Relaxed point defects in Sc2GeTe4 (C2/m)

Each is one defect in a periodic cell, named by the atoms that it adds and removes. Nearby atoms may have rearranged, and its site needn't be the most stable one. Unless it was free, the lattice is the bulk crystal's, which may come from another functional.

Pb in place of one Sc atom (Ge8PbSc15Te32, charge -1), loosely relaxed in r2SCAN+rVV10:
56
Lattice="3.1655 8.2787 -6.4775 3.1655 -8.2787 -6.4775 -12.2525 0 -6.4178" pbc="T T T"
Pb -2.764 -0.002 -17.48
Te -5.67 0.003 -16.343
Sc -4.498 -2.079 -14.739
Sc -4.498 2.085 -14.74
Te -6.962 -6.107 -13.186
Te -6.961 6.107 -13.185
Te -6.943 -2.06 -13.089
Te 0.76 0 -13.117
Te -6.945 2.058 -13.089
Ge -1.41 -2.126 -12.903
Ge -1.41 2.123 -12.906
Te -3.529 0.001 -12.783
Te -3.546 -4.173 -12.747
Te -3.544 4.173 -12.744
Sc 1.742 -2.052 -11.157
Sc 1.741 2.052 -11.157
Sc -5.996 -4.129 -11.139
Sc -5.981 0.001 -11.142
Sc -5.996 4.128 -11.141
Te -0.957 -6.217 -9.991
Te -8.686 -4.149 -9.991
Te -0.941 -2.079 -9.957
Te -8.691 -0.002 -9.963
Te -0.94 2.078 -9.958
Te -8.685 4.154 -9.991
Te -0.957 6.218 -9.99
Te 2.748 -4.134 -9.456
Te -4.943 -2.059 -9.451
Te 2.748 4.131 -9.455
Te 2.732 0 -9.421
Te -4.944 2.06 -9.45
Te -4.926 -6.031 -9.295
Te -4.922 6.022 -9.291
Sc 0.062 -4.162 -8.265
Sc -7.655 -2.082 -8.284
Sc 0.047 -0.002 -8.258
Sc -7.657 2.079 -8.287
Sc 0.062 4.161 -8.265
Te -2.361 -4.143 -6.612
Te -2.392 0 -6.649
Te -2.362 4.145 -6.609
Ge 3.191 -4.149 -6.543
Ge -4.536 -2.039 -6.525
Ge 3.138 -0.002 -6.47
Ge -4.543 2.038 -6.522
Ge 3.189 4.144 -6.539
Ge -12.18 0.001 -6.38
Te -6.595 0 -6.405
Te 1.036 -6.23 -6.307
Te 0.993 -2.06 -6.301
Te 0.994 2.057 -6.302
Te 1.037 6.23 -6.307
Sc -1.429 -2.056 -4.662
Sc -1.429 2.055 -4.663
Te -0.411 -0.002 -2.945
Sc -3.116 0 -1.782
